Relaxed structures: Pa-3 CuS2(110) on Fm-3m K2Te(110)

1 cell of CuS2(110) on 1 of K2Te(110), with [001] along [1-10]; the film is strained by −0.2% and −0.2% in the plane and +0.4% along its normal. The learned potential PET-MAD placed the film on the substrate, for up to three pairs of terminations. DFT then relaxed up to 6 Å on each side of the interface, with the rest of the substrate held and the rest of the film rigid, and the same atoms of each slab alone.

The interface (12 Cu, 14 K, 24 S and 7 Te atoms), relaxed in r2SCAN+rVV10:
57
Lattice="5.7496 0 0 0 8.1311 0 0 0 44.8" pbc="T T F"
K 2.869 1.867 7.09
K 2.871 6.262 7.086
Te 5.744 8.13 7.156
Te 2.869 4.066 9.826
K 5.747 2.044 9.922
K 5.747 6.087 9.924
Te 0 0 12.749
K 2.875 2.033 12.749
K 2.875 6.098 12.749
K 0 2.033 15.624
Te 2.875 4.066 15.624
K 0 6.098 15.624
Te 0 0 18.499
K 2.875 2.033 18.499
K 2.875 6.098 18.499
K 0 2.086 21.319
Te 2.893 4.076 21.302
K 0.016 6.055 21.334
K 2.825 2.011 24.098
Te 5.635 8.13 24.115
K 2.929 6.078 24.224
S 1.319 4.051 25.828
Cu 5.23 8.064 26.734
S 1.675 7.219 26.834
S 2.936 0.673 26.858
Cu 5.123 3.916 26.992
S 2.799 4.006 27.316
S 5.748 1.92 27.946
Cu 2.304 1.945 28.739
Cu 2.287 5.967 28.727
S 4.553 6.812 28.713
S 5.718 5.165 28.827
S 4.565 1.915 29.597
S 1.669 8.005 29.963
S 1.701 3.107 30.742
S 2.851 4.782 30.744
Cu 5.148 3.948 30.805
Cu 5.115 8.011 30.783
S 2.828 8.011 31.609
S 5.704 5.975 32.009
S 5.699 1.084 32.819
Cu 2.257 1.923 32.78
S 4.568 2.761 32.824
Cu 2.238 5.968 32.806
S 4.534 5.965 33.659
S 1.673 3.921 33.997
S 2.836 0.719 34.755
S 1.602 7.24 34.771
Cu 5.207 3.906 34.896
Cu 5.085 8.022 34.879
S 2.893 3.9 35.641
S 5.672 1.853 36.267
Cu 2.279 5.905 36.434
Cu 2.317 1.935 36.607
S 0.038 5.211 36.873
S 4.456 6.732 36.858
S 4.297 1.823 37.766

The strained slab of Pa-3 CuS2(110) alone (12 Cu and 24 S atoms), relaxed in r2SCAN+rVV10:
36
Lattice="5.7496 0 0 0 8.1311 0 0 0 25.6" pbc="T T F"
S 1.464 4.075 6.828
S 2.935 0.668 7.709
S 1.597 7.274 7.755
Cu 5.243 3.943 7.954
Cu 5.158 8.104 8.132
S 2.83 4.035 8.336
S 0.044 1.984 8.942
Cu 2.364 1.96 9.699
Cu 2.241 5.993 9.72
S 5.732 5.166 9.837
S 4.507 6.774 9.828
S 4.585 1.953 10.585
S 1.69 8.045 10.939
S 1.721 3.118 11.746
Cu 5.17 3.96 11.814
S 2.855 4.798 11.752
Cu 5.127 8.042 11.81
S 2.847 8.032 12.606
S 5.723 5.996 13.006
S 5.718 1.105 13.816
Cu 2.277 1.944 13.778
S 4.588 2.782 13.822
Cu 2.257 5.989 13.804
S 4.553 5.986 14.657
S 1.692 3.942 14.995
S 2.856 0.74 15.753
S 1.621 7.261 15.769
Cu 5.226 3.927 15.894
Cu 5.104 8.043 15.877
S 2.912 3.92 16.639
S 5.692 1.874 17.265
Cu 2.299 5.926 17.432
Cu 2.336 1.956 17.605
S 0.057 5.231 17.871
S 4.475 6.753 17.856
S 4.316 1.844 18.764
